Relaxed structures from a DFT study of these cases:
- a single Cu adatom on W(110)
- a 2-atom Cu cluster on W(110)
- a 3-atom Cu cluster on W(110)
- a 4-atom Cu cluster on W(110)
- a 5-atom Cu cluster on W(110)
- a 6-atom Cu cluster on W(110)

They can include metastable forms and reference structures, such as a clean host or a free molecule. Learned potentials proposed many of the starting structures, and made any amorphous part.

A slab (Cu5W96), relaxed in r2SCAN+rVV10 with the first 48 atoms held:
101
Lattice="10.9521 -7.7443 0 7.3014 10.3257 0 0 0 25.2" pbc="T T F"
W 7.301 -5.163 2
W 10.039 -5.163 2
W 3.651 -2.581 2
W 6.389 -2.581 2
W 9.127 -2.581 2
W 11.865 -2.581 2
W 0 0 2
W 2.738 0 2
W 5.476 0 2
W 8.214 0 2
W 10.952 0 2
W 13.69 0 2
W 1.825 2.581 2
W 4.563 2.581 2
W 7.301 2.581 2
W 10.039 2.581 2
W 12.778 2.581 2
W 15.516 2.581 2
W 3.651 5.163 2
W 6.389 5.163 2
W 9.127 5.163 2
W 11.865 5.163 2
W 5.476 7.744 2
W 8.214 7.744 2
W 9.127 -6.454 4.236
W 5.476 -3.872 4.236
W 8.214 -3.872 4.236
W 10.952 -3.872 4.236
W 1.825 -1.291 4.236
W 4.563 -1.291 4.236
W 7.301 -1.291 4.236
W 10.039 -1.291 4.236
W 12.778 -1.291 4.236
W 0.913 1.291 4.236
W 3.651 1.291 4.236
W 6.389 1.291 4.236
W 9.127 1.291 4.236
W 11.865 1.291 4.236
W 14.603 1.291 4.236
W 2.738 3.872 4.236
W 5.476 3.872 4.236
W 8.214 3.872 4.236
W 10.952 3.872 4.236
W 13.69 3.872 4.236
W 4.563 6.454 4.236
W 7.301 6.454 4.236
W 10.039 6.454 4.236
W 6.389 9.035 4.236
W 10.034 -5.167 6.482
W 12.772 -5.161 6.475
W 3.66 -2.569 6.479
W 6.4 -2.575 6.467
W 9.133 -2.583 6.475
W 11.867 -2.581 6.477
W 14.599 -2.579 6.48
W 0.002 -0.002 6.49
W 2.74 0.009 6.473
W 5.481 0.006 6.467
W 8.219 -0.004 6.474
W 10.957 -0.004 6.477
W 13.697 0.004 6.488
W 4.553 2.579 6.466
W 7.295 2.572 6.473
W 10.032 2.574 6.472
W 12.775 2.585 6.491
W 15.514 2.581 6.498
W 6.38 5.152 6.47
W 9.122 5.15 6.476
W 11.864 5.163 6.487
W 14.597 5.163 6.488
W 5.476 7.746 6.484
W 8.224 7.754 6.472
W 11.858 -6.446 8.645
W 8.231 -3.871 8.645
W 10.949 -3.872 8.643
W 13.675 -3.868 8.641
W 7.32 -1.29 8.634
W 10.05 -1.299 8.642
W 12.782 -1.291 8.645
W 3.644 1.302 8.634
W 6.387 1.286 8.636
W 9.131 1.275 8.637
W 11.867 1.279 8.645
W 7.267 6.448 8.632
W 5.538 -3.803 8.669
W 1.867 -1.232 8.685
W 4.603 -1.234 8.65
W 14.606 1.295 8.652
W 5.435 3.842 8.652
W 8.168 3.801 8.681
W 10.899 3.802 8.677
W 13.654 3.901 8.69
W 16.417 3.869 8.651
W 4.561 6.442 8.669
W 10.06 6.463 8.665
W 6.417 9.024 8.685
Cu 11.695 5.29 10.54
Cu 6.672 5.097 10.584
Cu 9.182 5.183 10.613
Cu 8.338 7.556 10.581
Cu 10.883 7.699 10.598

A slab (Cu5W96), relaxed in r2SCAN+rVV10 with the first 48 atoms held:
101
Lattice="10.9521 -7.7443 0 7.3014 10.3257 0 0 0 25.2" pbc="T T F"
W 7.301 -5.163 2
W 10.039 -5.163 2
W 3.651 -2.581 2
W 6.389 -2.581 2
W 9.127 -2.581 2
W 11.865 -2.581 2
W 0 0 2
W 2.738 0 2
W 5.476 0 2
W 8.214 0 2
W 10.952 0 2
W 13.69 0 2
W 1.825 2.581 2
W 4.563 2.581 2
W 7.301 2.581 2
W 10.039 2.581 2
W 12.778 2.581 2
W 15.516 2.581 2
W 3.651 5.163 2
W 6.389 5.163 2
W 9.127 5.163 2
W 11.865 5.163 2
W 5.476 7.744 2
W 8.214 7.744 2
W 9.127 -6.454 4.236
W 5.476 -3.872 4.236
W 8.214 -3.872 4.236
W 10.952 -3.872 4.236
W 1.825 -1.291 4.236
W 4.563 -1.291 4.236
W 7.301 -1.291 4.236
W 10.039 -1.291 4.236
W 12.778 -1.291 4.236
W 0.913 1.291 4.236
W 3.651 1.291 4.236
W 6.389 1.291 4.236
W 9.127 1.291 4.236
W 11.865 1.291 4.236
W 14.603 1.291 4.236
W 2.738 3.872 4.236
W 5.476 3.872 4.236
W 8.214 3.872 4.236
W 10.952 3.872 4.236
W 13.69 3.872 4.236
W 4.563 6.454 4.236
W 7.301 6.454 4.236
W 10.039 6.454 4.236
W 6.389 9.035 4.236
W 7.301 -5.162 6.502
W 10.036 -5.165 6.497
W 12.779 -5.153 6.471
W 6.383 -2.579 6.497
W 9.123 -2.588 6.484
W 11.859 -2.58 6.476
W 14.598 -2.578 6.473
W 0.001 0 6.492
W 2.751 0.01 6.479
W 5.485 0.01 6.469
W 8.227 0.005 6.461
W 10.956 0 6.473
W 13.687 0 6.474
W 16.421 -0.005 6.468
W 4.567 2.591 6.467
W 7.306 2.582 6.472
W 10.043 2.576 6.473
W 12.783 2.583 6.48
W 15.521 2.583 6.491
W 6.38 5.155 6.467
W 9.122 5.153 6.468
W 11.859 5.157 6.475
W 8.206 7.733 6.474
W 10.95 7.743 6.494
W 10.94 -3.86 8.647
W 13.683 -3.857 8.636
W 7.356 -1.253 8.643
W 10.049 -1.29 8.643
W 12.771 -1.29 8.64
W 15.501 -1.292 8.635
W 6.403 1.299 8.634
W 9.138 1.285 8.632
W 11.868 1.289 8.641
W 14.596 1.289 8.642
W 3.689 1.35 8.649
W 5.47 3.875 8.636
W 8.217 3.858 8.637
W 10.955 3.855 8.633
W 9.161 -6.471 8.694
W 11.912 -6.383 8.677
W 8.193 -3.862 8.689
W 4.625 -1.194 8.712
W 17.291 1.224 8.671
W 13.697 3.87 8.652
W 7.257 6.398 8.65
W 9.979 6.376 8.666
W 12.722 6.408 8.695
W 9.126 9.033 8.668
Cu 3.609 -2.537 10.561
Cu 6.13 -2.414 10.555
Cu 2.757 -0.124 10.6
Cu 8.36 7.762 10.591
Cu 7.509 10.173 10.55

A slab (Cu5W96), relaxed in r2SCAN+rVV10 with the first 48 atoms held:
101
Lattice="10.9521 -7.7443 0 7.3014 10.3257 0 0 0 25.2" pbc="T T F"
W 7.301 -5.163 2
W 10.039 -5.163 2
W 3.651 -2.581 2
W 6.389 -2.581 2
W 9.127 -2.581 2
W 11.865 -2.581 2
W 0 0 2
W 2.738 0 2
W 5.476 0 2
W 8.214 0 2
W 10.952 0 2
W 13.69 0 2
W 1.825 2.581 2
W 4.563 2.581 2
W 7.301 2.581 2
W 10.039 2.581 2
W 12.778 2.581 2
W 15.516 2.581 2
W 3.651 5.163 2
W 6.389 5.163 2
W 9.127 5.163 2
W 11.865 5.163 2
W 5.476 7.744 2
W 8.214 7.744 2
W 9.127 -6.454 4.236
W 5.476 -3.872 4.236
W 8.214 -3.872 4.236
W 10.952 -3.872 4.236
W 1.825 -1.291 4.236
W 4.563 -1.291 4.236
W 7.301 -1.291 4.236
W 10.039 -1.291 4.236
W 12.778 -1.291 4.236
W 0.913 1.291 4.236
W 3.651 1.291 4.236
W 6.389 1.291 4.236
W 9.127 1.291 4.236
W 11.865 1.291 4.236
W 14.603 1.291 4.236
W 2.738 3.872 4.236
W 5.476 3.872 4.236
W 8.214 3.872 4.236
W 10.952 3.872 4.236
W 13.69 3.872 4.236
W 4.563 6.454 4.236
W 7.301 6.454 4.236
W 10.039 6.454 4.236
W 6.389 9.035 4.236
W 10.947 -7.74 6.475
W 7.307 -5.167 6.475
W 10.04 -5.163 6.476
W 12.771 -5.159 6.475
W 3.658 -2.571 6.453
W 6.397 -2.587 6.47
W 9.132 -2.586 6.475
W 11.87 -2.575 6.483
W 2.73 0.006 6.47
W 5.468 -0.01 6.453
W 8.211 -0.01 6.468
W 10.95 0.006 6.493
W 13.69 0 6.499
W 4.555 2.575 6.469
W 7.298 2.576 6.482
W 10.04 2.581 6.489
W 12.771 2.582 6.493
W 15.511 2.575 6.484
W 3.657 5.163 6.493
W 6.388 5.163 6.489
W 9.131 5.168 6.482
W 11.873 5.169 6.468
W 5.478 7.738 6.493
W 8.217 7.755 6.469
W 9.127 -6.454 8.644
W 11.852 -6.444 8.638
W 5.492 -3.873 8.634
W 8.227 -3.881 8.638
W 10.952 -3.872 8.644
W 13.681 -3.872 8.643
W 1.82 -1.276 8.634
W 4.563 -1.291 8.616
W 7.307 -1.305 8.634
W 10.043 -1.299 8.643
W 6.339 1.221 8.633
W 3.635 1.291 8.634
W 17.338 1.299 8.643
W 13.699 3.872 8.643
W 10.088 6.523 8.633
W 12.784 -1.281 8.651
W 9.079 1.228 8.679
W 11.824 1.32 8.695
W 14.596 1.281 8.651
W 5.434 3.807 8.679
W 8.214 3.872 8.665
W 10.995 3.938 8.679
W 4.604 6.425 8.695
W 7.349 6.515 8.679
Cu 7.255 2.504 10.564
Cu 9.807 2.746 10.619
Cu 6.632 4.991 10.621
Cu 9.184 5.232 10.564
Cu 8.22 3.868 12.191

A slab (Cu5W96), relaxed in RPBE with the first 48 atoms held:
101
Lattice="11.0765 -7.8323 0 7.3843 10.443 0 0 0 25.4863" pbc="T T F"
W 7.384 -5.222 2.023
W 10.153 -5.222 2.023
W 3.692 -2.61 2.023
W 6.462 -2.61 2.023
W 9.231 -2.61 2.023
W 12 -2.61 2.023
W 0 0 2.023
W 2.769 0 2.023
W 5.538 0 2.023
W 8.307 0 2.023
W 11.076 0 2.023
W 13.846 0 2.023
W 1.846 2.61 2.023
W 4.615 2.61 2.023
W 7.384 2.61 2.023
W 10.153 2.61 2.023
W 12.923 2.61 2.023
W 15.692 2.61 2.023
W 3.693 5.222 2.023
W 6.462 5.222 2.023
W 9.231 5.222 2.023
W 12 5.222 2.023
W 5.538 7.832 2.023
W 8.307 7.832 2.023
W 9.231 -6.527 4.284
W 5.538 -3.916 4.284
W 8.307 -3.916 4.284
W 11.076 -3.916 4.284
W 1.846 -1.306 4.284
W 4.615 -1.306 4.284
W 7.384 -1.306 4.284
W 10.153 -1.306 4.284
W 12.923 -1.306 4.284
W 0.923 1.306 4.284
W 3.692 1.306 4.284
W 6.462 1.306 4.284
W 9.231 1.306 4.284
W 12 1.306 4.284
W 14.769 1.306 4.284
W 2.769 3.916 4.284
W 5.538 3.916 4.284
W 8.307 3.916 4.284
W 11.076 3.916 4.284
W 13.846 3.916 4.284
W 4.615 6.527 4.284
W 7.384 6.527 4.284
W 10.153 6.527 4.284
W 6.462 9.138 4.284
W 12.916 -5.22 6.546
W 6.474 -2.603 6.535
W 9.237 -2.613 6.547
W 12.001 -2.61 6.549
W 2.771 0.009 6.541
W 5.544 0.008 6.534
W 8.313 -0.003 6.545
W 11.081 -0.003 6.549
W 4.603 2.607 6.534
W 7.377 2.601 6.542
W 10.144 2.604 6.544
W 6.452 5.21 6.543
W 8.32 7.84 6.55
W 10.147 -5.227 6.554
W 3.702 -2.599 6.554
W 14.764 -2.608 6.551
W 13.853 0.004 6.56
W 12.918 2.616 6.565
W 15.69 2.61 6.571
W 9.226 5.21 6.554
W 11.996 5.223 6.565
W 14.762 5.222 6.561
W 5.541 7.833 6.559
W 7.387 10.438 6.563
W 11.994 -6.52 8.734
W 8.325 -3.914 8.735
W 11.073 -3.916 8.734
W 13.829 -3.913 8.731
W 7.403 -1.304 8.722
W 10.163 -1.312 8.732
W 12.926 -1.306 8.736
W 4.657 -1.246 8.736
W 3.685 1.316 8.721
W 6.459 1.302 8.723
W 9.232 1.291 8.726
W 11.999 1.294 8.735
W 14.772 1.309 8.743
W 5.493 3.885 8.739
W 16.606 3.912 8.741
W 7.349 6.516 8.735
W 5.603 -3.844 8.763
W 1.891 -1.247 8.78
W 8.256 3.845 8.774
W 11.021 3.847 8.774
W 13.811 3.945 8.78
W 4.609 6.516 8.759
W 10.178 6.541 8.777
W 6.491 9.127 8.776
Cu 6.72 5.14 10.742
Cu 11.868 5.328 10.696
Cu 8.415 7.66 10.741
Cu 9.293 5.215 10.769
Cu 11.031 7.809 10.758

A slab (Cu5W96), relaxed in PBEsol with the first 48 atoms held:
101
Lattice="10.9275 -7.7269 0 7.285 10.3025 0 0 0 25.1433" pbc="T T F"
W 7.285 -5.151 1.995
W 10.017 -5.151 1.995
W 3.643 -2.575 1.995
W 6.375 -2.575 1.995
W 9.106 -2.575 1.995
W 11.838 -2.575 1.995
W 0 0 1.995
W 2.732 0 1.995
W 5.464 0 1.995
W 8.195 0 1.995
W 10.927 0 1.995
W 13.659 0 1.995
W 1.821 2.575 1.995
W 4.553 2.575 1.995
W 7.285 2.575 1.995
W 10.017 2.575 1.995
W 12.749 2.575 1.995
W 15.481 2.575 1.995
W 3.643 5.151 1.995
W 6.375 5.151 1.995
W 9.106 5.151 1.995
W 11.838 5.151 1.995
W 5.464 7.727 1.995
W 8.195 7.727 1.995
W 9.106 -6.439 4.227
W 5.464 -3.863 4.227
W 8.195 -3.863 4.227
W 10.927 -3.863 4.227
W 1.821 -1.288 4.227
W 4.553 -1.288 4.227
W 7.285 -1.288 4.227
W 10.017 -1.288 4.227
W 12.749 -1.288 4.227
W 0.911 1.288 4.227
W 3.643 1.288 4.227
W 6.375 1.288 4.227
W 9.106 1.288 4.227
W 11.838 1.288 4.227
W 14.57 1.288 4.227
W 2.732 3.863 4.227
W 5.464 3.863 4.227
W 8.195 3.863 4.227
W 10.927 3.863 4.227
W 13.659 3.863 4.227
W 4.553 6.439 4.227
W 7.285 6.44 4.227
W 10.017 6.44 4.227
W 6.375 9.015 4.227
W 6.387 -2.568 6.444
W 5.469 0.008 6.444
W 4.542 2.573 6.444
W 6.364 5.139 6.449
W 10.01 -5.157 6.463
W 12.742 -5.15 6.455
W 3.653 -2.561 6.46
W 9.113 -2.578 6.455
W 11.84 -2.575 6.457
W 14.566 -2.572 6.46
W 2.734 0.01 6.451
W 8.201 -0.003 6.454
W 10.933 -0.003 6.457
W 13.667 0.004 6.469
W 7.277 2.565 6.45
W 10.008 2.568 6.451
W 12.745 2.58 6.475
W 15.479 2.575 6.48
W 9.101 5.137 6.457
W 11.836 5.152 6.473
W 14.563 5.152 6.47
W 5.465 7.729 6.467
W 8.208 7.737 6.454
W 7.287 10.299 6.472
W 11.832 -6.431 8.618
W 8.213 -3.862 8.619
W 10.924 -3.863 8.616
W 13.642 -3.86 8.614
W 5.528 -3.787 8.645
W 7.304 -1.286 8.605
W 10.027 -1.295 8.615
W 12.753 -1.288 8.619
W 4.594 -1.228 8.624
W 3.635 1.299 8.605
W 6.371 1.284 8.607
W 9.109 1.271 8.608
W 11.839 1.275 8.619
W 14.574 1.293 8.627
W 5.419 3.834 8.625
W 16.381 3.859 8.625
W 4.55 6.427 8.644
W 7.252 6.432 8.601
W 10.037 6.449 8.635
W 1.867 -1.229 8.661
W 8.145 3.791 8.653
W 10.869 3.792 8.654
W 13.62 3.895 8.666
W 6.407 9.003 8.66
Cu 11.676 5.276 10.506
Cu 8.328 7.532 10.55
Cu 6.662 5.074 10.551
Cu 9.168 5.155 10.583
Cu 10.87 7.689 10.566

A slab (Cu5W96), relaxed in RPBE with the first 48 atoms held:
101
Lattice="11.0765 -7.8323 0 7.3843 10.443 0 0 0 25.4863" pbc="T T F"
W 7.384 -5.222 2.023
W 10.153 -5.222 2.023
W 3.692 -2.61 2.023
W 6.462 -2.61 2.023
W 9.231 -2.61 2.023
W 12 -2.61 2.023
W 0 0 2.023
W 2.769 0 2.023
W 5.538 0 2.023
W 8.307 0 2.023
W 11.076 0 2.023
W 13.846 0 2.023
W 1.846 2.61 2.023
W 4.615 2.61 2.023
W 7.384 2.61 2.023
W 10.153 2.61 2.023
W 12.923 2.61 2.023
W 15.692 2.61 2.023
W 3.693 5.222 2.023
W 6.462 5.222 2.023
W 9.231 5.222 2.023
W 12 5.222 2.023
W 5.538 7.832 2.023
W 8.307 7.832 2.023
W 9.231 -6.527 4.284
W 5.538 -3.916 4.284
W 8.307 -3.916 4.284
W 11.076 -3.916 4.284
W 1.846 -1.306 4.284
W 4.615 -1.306 4.284
W 7.384 -1.306 4.284
W 10.153 -1.306 4.284
W 12.923 -1.306 4.284
W 0.923 1.306 4.284
W 3.692 1.306 4.284
W 6.462 1.306 4.284
W 9.231 1.306 4.284
W 12 1.306 4.284
W 14.769 1.306 4.284
W 2.769 3.916 4.284
W 5.538 3.916 4.284
W 8.307 3.916 4.284
W 11.076 3.916 4.284
W 13.846 3.916 4.284
W 4.615 6.527 4.284
W 7.384 6.527 4.284
W 10.153 6.527 4.284
W 6.462 9.138 4.284
W 11.071 -7.828 6.548
W 7.39 -5.226 6.548
W 10.154 -5.221 6.548
W 12.917 -5.217 6.548
W 3.699 -2.6 6.524
W 6.469 -2.616 6.542
W 9.236 -2.615 6.548
W 2.761 0.006 6.542
W 5.531 -0.01 6.524
W 8.303 -0.01 6.54
W 4.607 2.604 6.54
W 12.007 5.229 6.54
W 8.311 7.842 6.54
W 12.005 -2.603 6.556
W 11.073 0.007 6.566
W 13.846 0 6.572
W 7.381 2.606 6.557
W 10.152 2.612 6.566
W 12.915 2.612 6.566
W 15.687 2.604 6.556
W 3.7 5.221 6.567
W 6.463 5.22 6.566
W 9.234 5.227 6.557
W 5.542 7.825 6.567
W 9.23 -6.527 8.735
W 11.988 -6.518 8.73
W 5.553 -3.916 8.724
W 8.319 -3.925 8.73
W 11.077 -3.916 8.735
W 13.838 -3.917 8.734
W 1.841 -1.291 8.724
W 4.615 -1.305 8.705
W 7.389 -1.319 8.724
W 10.155 -1.313 8.734
W 12.928 -1.297 8.742
W 6.413 1.237 8.728
W 3.677 1.305 8.724
W 14.763 1.297 8.742
W 17.536 1.313 8.735
W 13.853 3.917 8.734
W 10.202 6.595 8.728
W 9.184 1.244 8.774
W 11.961 1.333 8.787
W 5.496 3.852 8.774
W 8.307 3.916 8.771
W 11.119 3.981 8.774
W 4.653 6.5 8.786
W 7.431 6.588 8.774
Cu 7.328 2.521 10.732
Cu 9.296 5.305 10.732
Cu 9.941 2.761 10.779
Cu 6.683 5.065 10.78
Cu 8.312 3.912 12.452

A slab (Cu5W96), relaxed in PBEsol with the first 48 atoms held:
101
Lattice="10.9275 -7.7269 0 7.285 10.3025 0 0 0 25.1433" pbc="T T F"
W 7.285 -5.151 1.995
W 10.017 -5.151 1.995
W 3.643 -2.575 1.995
W 6.375 -2.575 1.995
W 9.106 -2.575 1.995
W 11.838 -2.575 1.995
W 0 0 1.995
W 2.732 0 1.995
W 5.464 0 1.995
W 8.195 0 1.995
W 10.927 0 1.995
W 13.659 0 1.995
W 1.821 2.575 1.995
W 4.553 2.575 1.995
W 7.285 2.575 1.995
W 10.017 2.575 1.995
W 12.749 2.575 1.995
W 15.481 2.575 1.995
W 3.643 5.151 1.995
W 6.375 5.151 1.995
W 9.106 5.151 1.995
W 11.838 5.151 1.995
W 5.464 7.727 1.995
W 8.195 7.727 1.995
W 9.106 -6.439 4.227
W 5.464 -3.863 4.227
W 8.195 -3.863 4.227
W 10.927 -3.863 4.227
W 1.821 -1.288 4.227
W 4.553 -1.288 4.227
W 7.285 -1.288 4.227
W 10.017 -1.288 4.227
W 12.749 -1.288 4.227
W 0.911 1.288 4.227
W 3.643 1.288 4.227
W 6.375 1.288 4.227
W 9.106 1.288 4.227
W 11.838 1.288 4.227
W 14.57 1.288 4.227
W 2.732 3.863 4.227
W 5.464 3.863 4.227
W 8.195 3.863 4.227
W 10.927 3.863 4.227
W 13.659 3.863 4.227
W 4.553 6.439 4.227
W 7.285 6.44 4.227
W 10.017 6.44 4.227
W 6.375 9.015 4.227
W 3.65 -2.565 6.431
W 5.456 -0.011 6.431
W 8.192 -0.01 6.448
W 4.545 2.569 6.448
W 11.847 5.158 6.448
W 8.199 7.737 6.448
W 10.921 -7.723 6.456
W 7.291 -5.156 6.456
W 10.017 -5.151 6.457
W 12.743 -5.147 6.456
W 6.383 -2.581 6.45
W 9.112 -2.58 6.456
W 11.844 -2.568 6.464
W 2.724 0.006 6.45
W 10.925 0.007 6.475
W 13.659 0 6.481
W 7.28 2.569 6.464
W 10.016 2.576 6.475
W 12.741 2.576 6.475
W 15.475 2.568 6.464
W 3.65 5.151 6.475
W 6.375 5.151 6.475
W 9.111 5.158 6.464
W 5.466 7.72 6.475
W 11.825 -6.429 8.612
W 5.481 -3.863 8.606
W 8.209 -3.873 8.612
W 10.928 -3.862 8.616
W 13.651 -3.863 8.617
W 1.815 -1.271 8.606
W 4.553 -1.288 8.585
W 7.291 -1.304 8.606
W 10.02 -1.296 8.617
W 12.756 -1.277 8.624
W 6.322 1.214 8.608
W 3.625 1.288 8.606
W 14.562 1.278 8.624
W 17.299 1.296 8.617
W 8.195 3.863 8.636
W 13.668 3.863 8.617
W 16.39 3.862 8.616
W 10.069 6.513 8.608
W 9.054 1.224 8.656
W 11.794 1.319 8.671
W 5.422 3.794 8.656
W 10.97 3.934 8.656
W 4.596 6.409 8.671
W 7.337 6.502 8.656
Cu 7.233 2.494 10.535
Cu 9.166 5.227 10.535
Cu 9.782 2.742 10.587
Cu 6.617 4.979 10.588
Cu 8.2 3.86 12.159

A slab (Cu6W96), relaxed in r2SCAN+rVV10 with the first 48 atoms held:
102
Lattice="10.9521 -7.7443 0 7.3014 10.3257 0 0 0 25.2" pbc="T T F"
W 7.301 -5.163 2
W 10.039 -5.163 2
W 3.651 -2.581 2
W 6.389 -2.581 2
W 9.127 -2.581 2
W 11.865 -2.581 2
W 0 0 2
W 2.738 0 2
W 5.476 0 2
W 8.214 0 2
W 10.952 0 2
W 13.69 0 2
W 1.825 2.581 2
W 4.563 2.581 2
W 7.301 2.581 2
W 10.039 2.581 2
W 12.778 2.581 2
W 15.516 2.581 2
W 3.651 5.163 2
W 6.389 5.163 2
W 9.127 5.163 2
W 11.865 5.163 2
W 5.476 7.744 2
W 8.214 7.744 2
W 9.127 -6.454 4.236
W 5.476 -3.872 4.236
W 8.214 -3.872 4.236
W 10.952 -3.872 4.236
W 1.825 -1.291 4.236
W 4.563 -1.291 4.236
W 7.301 -1.291 4.236
W 10.039 -1.291 4.236
W 12.778 -1.291 4.236
W 0.913 1.291 4.236
W 3.651 1.291 4.236
W 6.389 1.291 4.236
W 9.127 1.291 4.236
W 11.865 1.291 4.236
W 14.603 1.291 4.236
W 2.738 3.872 4.236
W 5.476 3.872 4.236
W 8.214 3.872 4.236
W 10.952 3.872 4.236
W 13.69 3.872 4.236
W 4.563 6.454 4.236
W 7.301 6.454 4.236
W 10.039 6.454 4.236
W 6.389 9.035 4.236
W 10.045 -5.156 6.476
W 6.381 -2.585 6.489
W 9.12 -2.581 6.478
W 11.86 -2.579 6.473
W 14.596 -2.586 6.467
W 0.008 0.011 6.475
W 2.747 0.011 6.476
W 5.486 0.004 6.466
W 8.217 0 6.474
W 10.949 0 6.474
W 13.68 -0.004 6.466
W 1.83 2.591 6.472
W 4.571 2.585 6.467
W 7.307 2.579 6.473
W 10.047 2.58 6.478
W 12.785 2.585 6.489
W 15.517 2.582 6.491
W 6.384 5.154 6.472
W 9.121 5.156 6.476
W 11.866 5.164 6.5
W 14.601 5.161 6.5
W 5.467 7.733 6.476
W 8.206 7.733 6.475
W 10.95 7.743 6.491
W 8.203 -3.86 8.65
W 10.947 -3.857 8.637
W 13.685 -3.863 8.637
W 7.311 -1.285 8.644
W 10.033 -1.286 8.642
W 12.76 -1.291 8.634
W 6.406 1.291 8.634
W 9.133 1.286 8.642
W 11.856 1.285 8.644
W 5.481 3.863 8.637
W 8.219 3.857 8.637
W 10.963 3.859 8.649
W 9.184 -6.388 8.682
W 1.841 -1.277 8.66
W 15.476 -1.339 8.654
W 4.621 -1.227 8.669
W 14.546 1.227 8.669
W 3.691 1.339 8.654
W 17.325 1.277 8.66
W 0.966 1.359 8.679
W 13.723 3.854 8.693
W 7.248 6.385 8.679
W 9.982 6.388 8.682
W 12.744 6.472 8.693
Cu 3.422 -2.415 10.547
Cu 15.746 2.413 10.548
Cu 2.576 -0.012 10.602
Cu 5.641 7.756 10.602
Cu 8.189 7.833 10.611
Cu 7.329 10.235 10.611

A slab (Cu6W96), relaxed in r2SCAN+rVV10 with the first 48 atoms held:
102
Lattice="10.9521 -7.7443 0 7.3014 10.3257 0 0 0 25.2" pbc="T T F"
W 7.301 -5.163 2
W 10.039 -5.163 2
W 3.651 -2.581 2
W 6.389 -2.581 2
W 9.127 -2.581 2
W 11.865 -2.581 2
W 0 0 2
W 2.738 0 2
W 5.476 0 2
W 8.214 0 2
W 10.952 0 2
W 13.69 0 2
W 1.825 2.581 2
W 4.563 2.581 2
W 7.301 2.581 2
W 10.039 2.581 2
W 12.778 2.581 2
W 15.516 2.581 2
W 3.651 5.163 2
W 6.389 5.163 2
W 9.127 5.163 2
W 11.865 5.163 2
W 5.476 7.744 2
W 8.214 7.744 2
W 9.127 -6.454 4.236
W 5.476 -3.872 4.236
W 8.214 -3.872 4.236
W 10.952 -3.872 4.236
W 1.825 -1.291 4.236
W 4.563 -1.291 4.236
W 7.301 -1.291 4.236
W 10.039 -1.291 4.236
W 12.778 -1.291 4.236
W 0.913 1.291 4.236
W 3.651 1.291 4.236
W 6.389 1.291 4.236
W 9.127 1.291 4.236
W 11.865 1.291 4.236
W 14.603 1.291 4.236
W 2.738 3.872 4.236
W 5.476 3.872 4.236
W 8.214 3.872 4.236
W 10.952 3.872 4.236
W 13.69 3.872 4.236
W 4.563 6.454 4.236
W 7.301 6.454 4.236
W 10.039 6.454 4.236
W 6.389 9.035 4.236
W 7.305 -5.158 6.491
W 10.04 -5.162 6.486
W 6.389 -2.58 6.486
W 9.125 -2.584 6.496
W 11.866 -2.585 6.487
W 14.604 -2.57 6.47
W 2.731 -0.01 6.475
W 5.483 0.01 6.47
W 8.211 0 6.487
W 10.949 -0.005 6.481
W 13.685 0.003 6.474
W 16.418 -0.001 6.464
W 1.833 2.591 6.47
W 4.572 2.594 6.479
W 7.312 2.587 6.47
W 10.044 2.577 6.474
W 12.78 2.585 6.478
W 15.512 2.585 6.48
W 6.392 5.168 6.466
W 9.128 5.153 6.464
W 11.869 5.161 6.48
W 8.206 7.733 6.476
W 10.94 7.735 6.474
W 7.297 10.312 6.474
W 11.836 -6.463 8.638
W 4.562 -1.32 8.638
W 10.035 -1.296 8.648
W 12.773 -1.28 8.645
W 15.508 -1.276 8.631
W 9.139 1.29 8.645
W 11.865 1.292 8.643
W 14.586 1.294 8.644
W 8.23 3.869 8.631
W 10.961 3.857 8.644
W 13.691 3.874 8.647
W 7.296 6.446 8.635
W 10.027 6.402 8.649
W 8.215 -3.87 8.651
W 10.984 -3.883 8.684
W 13.728 -3.806 8.68
W 7.281 -1.263 8.685
W 3.669 1.317 8.651
W 6.439 1.35 8.679
W 17.297 1.262 8.65
W 5.512 3.923 8.652
W 16.427 3.857 8.674
W 12.764 6.447 8.674
W 9.07 8.954 8.72
Cu 3.501 -2.358 10.591
Cu 0.279 -0.074 10.593
Cu 2.776 0.032 10.65
Cu 5.272 0.062 10.573
Cu 1.969 2.393 10.575
Cu 4.517 2.496 10.603
